Relaxed structures: Pmc21 AlGaN2(010) [wurtzite (10-10)] on Pn-3m Cu2O(111)

2 cells of AlGaN2(010) on 1 of Cu2O(111), with [101] along [10-1]; the film is strained by +2.1% and −4.6% in the plane and +1.1% along its normal. The learned potential PET-MAD placed the film on the substrate, for up to three pairs of terminations. DFT then relaxed up to 6 Å on each side of the interface, with the rest of the substrate held and the rest of the film rigid, and the same atoms of each slab alone.

The strained slab of Pmc21 AlGaN2(010) [wurtzite (10-10)] alone (16 Al, 16 Ga and 32 N atoms), relaxed in r2SCAN+rVV10:
64
Lattice="5.996 0 0 -2.998 5.1927 0 0 0 33.6" pbc="T T F"
N 2.447 2.044 6.762
N -2.05 4.64 6.762
Ga 5.4 0.338 6.993
Ga 0.903 2.935 6.993
Al 2.231 0.437 7.574
Al 3.73 3.034 7.574
N -0.62 2.083 7.702
N 0.879 4.68 7.702
N 1.647 0.775 9.41
N 3.146 3.372 9.41
Al 0.009 1.72 9.503
Al 1.508 4.316 9.503
N 4.696 0.745 10.384
Ga 2.987 1.732 10.384
N 0.198 3.341 10.384
Ga -1.51 4.329 10.384
Ga 5.246 0.427 12.219
N 2.456 2.043 12.236
Ga 0.749 3.023 12.219
N -2.041 4.639 12.236
Al 2.252 0.428 13.152
N -0.603 2.068 13.206
Al 3.75 3.025 13.152
N 0.896 4.665 13.206
N 1.645 0.771 14.9
N 3.144 3.367 14.9
Al 0.003 1.728 14.955
Al 1.502 4.324 14.955
N 4.704 0.746 15.871
Ga 2.997 1.726 15.888
N 0.207 3.342 15.871
Ga -1.501 4.322 15.888
Ga 5.246 0.427 17.712
N 2.456 2.043 17.729
Ga 0.749 3.023 17.712
N -2.041 4.639 17.729
Al 2.252 0.428 18.646
Al 3.75 3.025 18.646
N -0.603 2.068 18.699
N 0.896 4.665 18.699
N 1.645 0.771 20.394
Al 0.003 1.728 20.448
N 3.144 3.367 20.394
Al 1.502 4.324 20.448
N 4.704 0.746 21.365
Ga 2.997 1.726 21.382
N 0.207 3.342 21.365
Ga -1.501 4.322 21.382
Ga 5.233 0.436 23.214
N 2.444 2.044 23.217
Ga 0.736 3.033 23.214
N -2.053 4.64 23.217
Al 2.26 0.42 24.09
Al 3.759 3.016 24.09
N -0.601 2.074 24.193
N 0.898 4.67 24.193
N 1.634 0.781 25.894
N 3.133 3.378 25.894
Al -0.008 1.732 26.019
Al 1.491 4.328 26.019
Ga 3.163 1.628 26.593
Ga -1.333 4.224 26.593
N 4.708 0.739 26.834
N 0.211 3.335 26.834
